Relaxed crystal structures

DyEr6S8 (Fm-3m), relaxed in r2SCAN:
{"group": "Fm-3m", "cell": {"a": 10.877}, "sites": [["Dy", "4a", 0, 0, 0], ["Er", "24d", 0, 0.25, 0.25], ["S", "8c", 0.25, 0.25, 0.25], ["S", "24e", 0.2519, 0, 0]]}

Er5S7 (C2/m), relaxed in r2SCAN:
{"group": "C2/m", "cell": {"a": 12.677, "b": 3.757, "c": 11.484, "beta": 104.56}, "sites": [["Er", "2a", 0, 0, 0], ["Er", "4i", 0.1117, 0, 0.4215], ["Er", "4i", 0.2999, 0, 0.1873], ["S", "2d", 0, 0.5, 0.5], ["S", "4i", 0.0414, 0, 0.7851], ["S", "4i", 0.2591, 0, 0.6469], ["S", "4i", 0.3412, 0, 0.9485]]}

Dy11S16 (P21212), relaxed in r2SCAN:
{"group": "P2_12_12", "cell": {"a": 8.316, "b": 16.686, "c": 8.28}, "sites": [["Dy", "2a", 0, 0, 0.1454], ["Dy", "4c", 0.0083, 0.7516, 0.38], ["Dy", "4c", 0.1191, 0.6235, 0.7639], ["Dy", "4c", 0.1389, 0.1192, 0.765], ["Dy", "4c", 0.241, 0.4409, 0.4706], ["Dy", "4c", 0.2503, 0.8191, 0.9998], ["S", "4c", 0.0561, 0.0907, 0.4488], ["S", "4c", 0.0724, 0.6688, 0.0743], ["S", "4c", 0.072, 0.1558, 0.0816], ["S", "4c", 0.0778, 0.594, 0.44], ["S", "4c", 0.1705, 0.2801, 0.6875], ["S", "4c", 0.1748, 0.9614, 0.8412], ["S", "4c", 0.1853, 0.4635, 0.793], ["S", "4c", 0.1921, 0.7831, 0.6802]]}

Er3S4 (Cmmm), relaxed in r2SCAN:
{"group": "Cmmm", "cell": {"a": 7.73, "b": 10.764, "c": 3.875}, "sites": [["Er", "2a", 0, 0, 0], ["Er", "4f", 0.25, 0.25, 0.5], ["S", "4h", 0.2422, 0, 0.5], ["S", "4i", 0, 0.2525, 0]]}

DyEr3 (P63/mmc), relaxed in r2SCAN:
{"group": "P6_3/mmc", "cell": {"a": 7.134, "c": 5.707}, "sites": [["Dy", "2c", "1/3", "2/3", 0.25], ["Er", "6h", 0.8339, 0.6678, 0.25]]}

Dy3S2 (R-3m), relaxed in r2SCAN:
{"group": "R-3m", "cell": {"a": 3.809, "c": 28.406}, "sites": [["Dy", "3a", 0, 0, 0], ["Dy", "6c", 0, 0, 0.2168], ["S", "6c", 0, 0, 0.3907]]}

Er4S3 (R-3m), relaxed in r2SCAN:
{"group": "R-3m", "cell": {"a": 3.776, "c": 37.58}, "sites": [["Er", "6c", 0, 0, 0.1287], ["Er", "6c", 0, 0, 0.3782], ["S", "3a", 0, 0, 0], ["S", "6c", 0, 0, 0.2478]]}

Dy3Er2S6 (C2/m), relaxed in r2SCAN:
{"group": "C2/m", "cell": {"a": 6.708, "b": 11.595, "c": 6.683, "beta": 109.47}, "sites": [["Dy", "2a", 0, 0, 0], ["Dy", "4g", 0, 0.3377, 0], ["Er", "4h", 0, 0.1659, 0.5], ["S", "4i", 0.2477, 0, 0.7425], ["S", "8j", 0.2505, 0.3323, 0.7485]]}

Dy2Er3S7 (C2/m), relaxed in r2SCAN:
{"group": "C2/m", "cell": {"a": 12.696, "b": 3.778, "c": 11.52, "beta": 104.63}, "sites": [["Dy", "4i", 0.3003, 0, 0.1888], ["Er", "2a", 0, 0, 0], ["Er", "4i", 0.1118, 0, 0.422], ["S", "2d", 0, 0.5, 0.5], ["S", "4i", 0.0393, 0, 0.7848], ["S", "4i", 0.2597, 0, 0.6457], ["S", "4i", 0.3421, 0, 0.9489]]}
